Relaxed crystal structures

Nd11Cu4In9 (Cmmm), relaxed in r2SCAN:
{"group": "Cmmm", "cell": {"a": 14.8, "b": 22.232, "c": 3.828}, "sites": [["Nd", "2a", 0, 0, 0], ["Nd", "4g", 0.3095, 0, 0], ["Nd", "4i", 0, 0.1631, 0], ["Nd", "4i", 0, 0.3735, 0], ["Nd", "8p", 0.2414, 0.1724, 0], ["Cu", "8q", 0.152, 0.3993, 0.5], ["In", "2c", 0.5, 0, 0.5], ["In", "8q", 0.103, 0.2663, 0.5], ["In", "8q", 0.1489, 0.0706, 0.5]]}

Nd10In3Te3 (P-62m), relaxed in r2SCAN:
{"group": "P-62m", "cell": {"a": 9.351, "c": 6.624}, "sites": [["Nd", "3f", 0.243, 0, 0], ["Nd", "3g", 0.7551, 0, 0.5], ["Nd", "4h", "1/3", "2/3", 0.2499], ["In", "3f", 0.6095, 0, 0], ["Te", "3g", 0.385, 0, 0.5]]}

NdCdIn2 (P4/mmm), relaxed in r2SCAN:
{"group": "P4/mmm", "cell": {"a": 4.682, "c": 4.614}, "sites": [["Nd", "1a", 0, 0, 0], ["Cd", "1c", 0.5, 0.5, 0], ["In", "2e", 0, 0.5, 0.5]]}

Li2Nd3In4 (C2/m), relaxed in r2SCAN:
{"group": "C2/m", "cell": {"a": 11.213, "b": 4.956, "c": 9.461, "beta": 117.33}, "sites": [["Li", "4i", 0.3948, 0, 0.7244], ["Nd", "2a", 0, 0, 0], ["Nd", "4i", 0.3317, 0, 0.3429], ["In", "4i", 0.043, 0, 0.3724], ["In", "4i", 0.262, 0, 0.9187]]}

Li2Nd3In4 (Amm2), relaxed in r2SCAN:
{"group": "Amm2", "cell": {"a": 4.759, "b": 13.135, "c": 7.594}, "sites": [["Nd", "2a", 0, 0, 0.575], ["Nd", "4d", 0, 0.286, 0.7268], ["In", "2a", 0, 0, -0.001], ["In", "2b", 0.5, 0, 0.2459], ["In", "4e", 0.5, 0.3316, 0.0162], ["Li", "4e", 0.5, 0.1171, 0.8985]]}

NdPtIn (P-62m), relaxed in r2SCAN:
{"group": "P-62m", "cell": {"a": 7.695, "c": 4.044}, "sites": [["Nd", "3f", 0.4113, 0, 0], ["Pt", "1a", 0, 0, 0], ["Pt", "2d", "1/3", "2/3", 0.5], ["In", "3g", 0.7483, 0, 0.5]]}

NdRhIn2 (Cmcm), relaxed in PBEsol:
{"group": "Cmcm", "cell": {"a": 4.397, "b": 10.193, "c": 7.827}, "sites": [["Nd", "4c", 0, 0.0677, 0.25], ["Rh", "4c", 0, 0.7862, 0.25], ["In", "8f", 0, 0.3547, 0.0509]]}
